Relaxed structures: Fm-3m Li2Te(111) on P21/m PbTi3O7(001)

3 cells of Li2Te(111) on 2 of PbTi3O7(001), with [11-2] along [1-10]; the film is strained by −4.1% and −4.2% in the plane and +1.9% along its normal. The learned potential PET-MAD placed the film on the substrate, for up to three pairs of terminations. DFT then relaxed up to 6 Å on each side of the interface, with the rest of the substrate held and the rest of the film rigid, and the same atoms of each slab alone.

The interface (30 Li, 56 O, 8 Pb, 15 Te and 24 Ti atoms), relaxed in r2SCAN+rVV10:
133
Lattice="3.8079 6.5848 0 -3.8079 6.5848 0 0 0 53.76" pbc="T T F"
O -2.853 7.474 7.298
O 0.955 7.474 7.298
O 0.955 3.872 7.777
O 0.955 10.457 7.777
Ti -2.852 5.826 8.025
Ti 0.956 5.826 8.025
O -0.95 5.766 8.318
O 2.858 5.766 8.318
Ti 0.956 2.302 8.575
Ti 0.956 8.887 8.575
O -0.95 1.983 9.157
O -0.95 8.568 9.157
O -2.853 6.561 9.784
O 0.954 6.561 9.784
Ti -0.949 6.417 10.194
Ti 2.859 6.417 10.194
O 0.954 2.863 10.575
O 0.954 9.448 10.575
O -0.948 4.82 10.907
O -0.948 11.405 10.907
Ti -0.954 2.895 11.041
Ti -0.954 9.48 11.041
O -0.953 7.525 11.704
O 2.855 7.525 11.704
O -0.952 3.151 12.864
O -0.952 9.736 12.864
Pb 0.952 4.875 13.115
Pb 0.952 11.46 13.115
Ti -0.952 7.86 13.646
Ti 2.856 7.86 13.646
O -2.856 8.067 13.933
O 0.952 8.067 13.933
O -0.952 6.071 14.134
O 2.856 6.071 14.134
O 0.952 4.048 15.303
O 0.952 10.633 15.303
O -0.952 2.053 15.504
O -0.952 8.638 15.504
Ti 0.952 2.26 15.791
Ti 0.952 8.844 15.791
Pb -0.952 5.244 16.322
Pb 2.856 5.244 16.322
O -2.856 6.969 16.573
O 0.952 6.968 16.573
O 0.952 2.64 17.747
O 0.952 9.225 17.747
Ti -2.856 7.252 18.371
Ti 0.952 7.252 18.371
O -2.856 5.335 18.659
O 0.952 5.335 18.659
O -0.952 7.33 18.775
O 2.856 7.33 18.775
Ti 0.952 3.701 19.339
Ti 0.952 10.285 19.339
O -0.952 3.442 19.801
O -0.952 10.027 19.801
O -2.856 8.203 20.249
O 0.952 8.203 20.249
Ti -0.952 7.944 20.71
Ti 2.856 7.944 20.71
O 0.952 4.314 21.275
O 0.952 10.899 21.275
O -0.952 6.31 21.391
O 2.856 6.31 21.391
Ti -0.952 4.393 21.679
Ti -0.952 10.977 21.679
O -0.986 2.412 22.273
O -0.912 8.987 22.288
O -0.829 4.651 23.466
Pb 0.953 6.508 23.455
O -1.064 11.233 23.467
Pb -2.882 6.311 24.059
Ti -0.911 2.755 24.241
Ti -0.971 9.316 24.253
O 0.954 9.654 24.505
O 0.965 2.787 24.57
O -0.822 7.538 24.738
O 2.729 7.555 24.698
O -0.909 3.49 26.03
O -0.975 10.12 26.052
O -2.75 5.604 26.335
Ti 0.938 10.331 26.317
Ti 0.96 3.487 26.572
Pb -1.002 6.853 27.244
Pb 2.618 7.414 27.311
O 0.887 5.061 27.396
O 0.884 1.984 27.608
O 1.039 9.201 27.676
Li 1.042 5.202 29.287
Li 0.97 9.771 29.441
Li -2.818 8.105 29.477
Te -1.553 5.57 30.233
Te 2.311 7.634 30.517
Te -1.439 9.944 30.683
Li -0.237 3.368 31.466
Li -0.253 7.672 31.471
Li -0.171 12.113 31.508
Li -1.485 5.542 33.273
Li 2.334 7.704 33.331
Li -1.475 9.92 33.37
Te -0.229 3.342 34.29
Te -0.205 7.704 34.307
Te -0.188 12.118 34.326
Li 1.064 5.526 35.301
Li -2.744 7.721 35.301
Li 1.064 9.916 35.301
Li -0.206 3.332 37.129
Li -0.206 7.721 37.129
Li -0.206 12.111 37.129
Te 1.064 5.526 38.124
Te -2.744 7.721 38.124
Te 1.064 9.915 38.124
Li -1.475 5.526 39.117
Li 2.333 7.721 39.117
Li -1.475 9.916 39.117
Li 1.063 5.527 40.945
Li -2.745 7.721 40.945
Li 1.063 9.916 40.945
Te -1.475 5.526 41.94
Te 2.333 7.721 41.94
Te -1.475 9.915 41.94
Li -0.205 3.33 42.931
Li -0.205 7.72 42.931
Li -0.205 12.11 42.931
Li -1.468 5.527 44.724
Li 2.34 7.722 44.724
Li -1.468 9.917 44.724
Te -0.2 3.329 45.753
Te -0.2 7.719 45.753
Te -0.2 12.108 45.753
Li 1.071 5.524 46.533
Li -2.737 7.719 46.533
Li 1.071 9.914 46.533

The strained slab of Fm-3m Li2Te(111) alone (30 Li and 15 Te atoms), relaxed in r2SCAN+rVV10:
45
Lattice="3.8079 6.5848 0 -3.8079 6.5848 0 0 0 30.24" pbc="T T F"
Li 1.072 5.527 6.726
Li -2.735 7.719 6.725
Li 1.069 9.917 6.732
Te -1.466 5.526 7.507
Te 2.343 7.72 7.502
Te -1.467 9.915 7.509
Li -0.196 3.328 8.535
Li -0.194 7.718 8.535
Li -0.196 12.109 8.535
Li -1.469 5.523 10.319
Li 2.339 7.719 10.318
Li -1.47 9.914 10.317
Te -0.199 3.327 11.321
Te -0.198 7.717 11.32
Te -0.199 12.107 11.32
Li 1.072 5.521 12.282
Li -2.736 7.716 12.282
Li 1.072 9.911 12.282
Li -0.198 3.327 14.11
Li -0.198 7.717 14.11
Li -0.198 12.107 14.11
Te 1.072 5.521 15.105
Te -2.736 7.716 15.105
Te 1.072 9.911 15.105
Li -1.467 5.521 16.099
Li 2.341 7.716 16.099
Li -1.467 9.911 16.099
Li 1.072 5.522 17.926
Li -2.736 7.717 17.926
Li 1.072 9.912 17.926
Te -1.467 5.521 18.921
Te 2.341 7.716 18.921
Te -1.467 9.911 18.921
Li -0.197 3.325 19.912
Li -0.197 7.715 19.912
Li -0.197 12.105 19.912
Li -1.46 5.522 21.705
Li 2.348 7.717 21.705
Li -1.46 9.912 21.705
Te -0.192 3.324 22.734
Te -0.192 7.714 22.734
Te -0.192 12.104 22.734
Li 1.079 5.519 23.515
Li -2.729 7.715 23.515
Li 1.079 9.909 23.515

The interface (30 Li, 56 O, 8 Pb, 15 Te and 24 Ti atoms), relaxed in r2SCAN+rVV10:
133
Lattice="3.8079 6.5848 0 -3.8079 6.5848 0 0 0 51.84" pbc="T T F"
O -0.954 7.757 6.509
O 2.854 7.757 6.509
Pb 0.947 2.668 6.762
Pb 0.947 9.253 6.762
O -0.954 4.562 7.668
Ti -0.957 6.394 7.715
Ti 2.851 6.394 7.715
O -0.954 11.147 7.668
O -2.86 6.572 8.006
O 0.948 6.572 8.006
O 0.948 2.515 9.073
O 0.948 9.1 9.073
O -0.955 7.141 9.532
O 2.852 7.141 9.532
Ti -2.859 7.363 9.799
Ti 0.949 7.363 9.799
Pb -0.955 3.824 9.92
Pb -0.955 10.409 9.92
O -2.86 5.472 10.522
O 0.949 5.472 10.522
O -2.859 7.718 11.693
O 0.949 7.718 11.693
Ti -2.856 5.727 12.314
Ti 0.952 5.727 12.314
O 0.952 3.81 12.603
O 0.952 10.395 12.603
O -0.952 5.806 12.718
O 2.856 5.806 12.718
Ti 0.952 2.176 13.283
Ti 0.952 8.76 13.283
O -0.952 1.917 13.744
O -0.952 8.502 13.744
O -2.856 6.678 14.193
O 0.952 6.678 14.193
Ti -0.952 6.419 14.654
Ti 2.856 6.419 14.654
O 0.952 2.789 15.219
O 0.952 9.374 15.219
O -0.952 4.785 15.334
O -0.952 11.37 15.334
Ti -0.952 2.868 15.623
Ti -0.952 9.453 15.623
O -0.952 7.479 16.247
O 2.856 7.479 16.247
O -0.952 3.151 17.421
O -0.952 9.736 17.421
Pb 0.952 4.875 17.671
Pb 0.952 11.46 17.671
Ti -0.952 7.86 18.202
Ti 2.856 7.86 18.202
O -2.856 8.067 18.489
O 0.952 8.067 18.489
O -0.952 6.071 18.691
O 2.856 6.071 18.691
O 0.952 4.048 19.859
O 0.952 10.633 19.859
O -0.952 2.053 20.06
O -0.952 8.638 20.06
Ti 0.952 2.26 20.348
Ti 0.952 8.844 20.348
Pb -0.952 5.244 20.879
Pb 2.856 5.244 20.879
O -2.856 6.969 21.129
O 0.952 6.968 21.129
O 0.953 2.632 22.309
O 0.971 9.21 22.303
Ti -2.867 7.242 22.927
Ti 0.954 7.241 22.932
O -2.884 5.32 23.179
O 0.999 5.323 23.214
O -0.959 7.288 23.309
O 2.859 7.285 23.368
Ti 1.023 3.696 23.875
Ti 0.92 10.292 23.869
O -0.92 3.59 24.303
O -0.938 10.068 24.336
O -2.871 8.131 24.816
O 0.951 8.115 24.785
Ti -0.97 7.779 25.274
Ti 2.85 7.789 25.331
O 0.935 10.853 25.787
O 0.995 4.207 25.883
O -0.995 6.157 25.954
Ti -0.844 4.264 26.072
O 2.81 6.248 26.245
Ti -0.835 10.851 26.325
O -1.138 2.478 26.658
O -0.872 8.949 26.711
Li 0.978 8.849 27.591
Li 2.606 6.644 28.226
Li -1.597 8.551 28.42
Te -0.114 10.922 29.098
Te -0.01 6.503 29.227
Te -0.119 2.089 29.61
Li 1.125 4.314 30.308
Li -2.541 6.477 30.317
Li 1.183 8.64 30.447
Li -0.054 6.473 32.094
Li -0.1 10.871 32.236
Li -0.065 2.06 32.264
Te 1.2 4.291 33.177
Te -2.59 6.44 33.17
Te 1.171 8.672 33.198
Li -1.342 4.272 34.178
Li 2.466 6.467 34.178
Li -1.342 8.662 34.178
Li 1.197 4.272 36.005
Li -2.611 6.467 36.005
Li 1.197 8.662 36.005
Te -1.341 4.271 37
Te 2.466 6.466 37
Te -1.341 8.661 37
Li -0.072 2.077 37.994
Li -0.072 6.467 37.994
Li -0.072 10.857 37.994
Li -1.342 4.272 39.822
Li 2.466 6.467 39.822
Li -1.342 8.662 39.822
Te -0.072 2.076 40.817
Te -0.072 6.466 40.817
Te -0.072 10.856 40.817
Li 1.197 4.271 41.808
Li -2.611 6.466 41.808
Li 1.197 8.661 41.808
Li -0.066 2.078 43.601
Li -0.066 6.468 43.601
Li -0.066 10.858 43.601
Te 1.202 4.269 44.629
Te -2.606 6.464 44.629
Te 1.202 8.659 44.629
Li -1.335 4.27 45.41
Li 2.473 6.465 45.41
Li -1.335 8.66 45.41
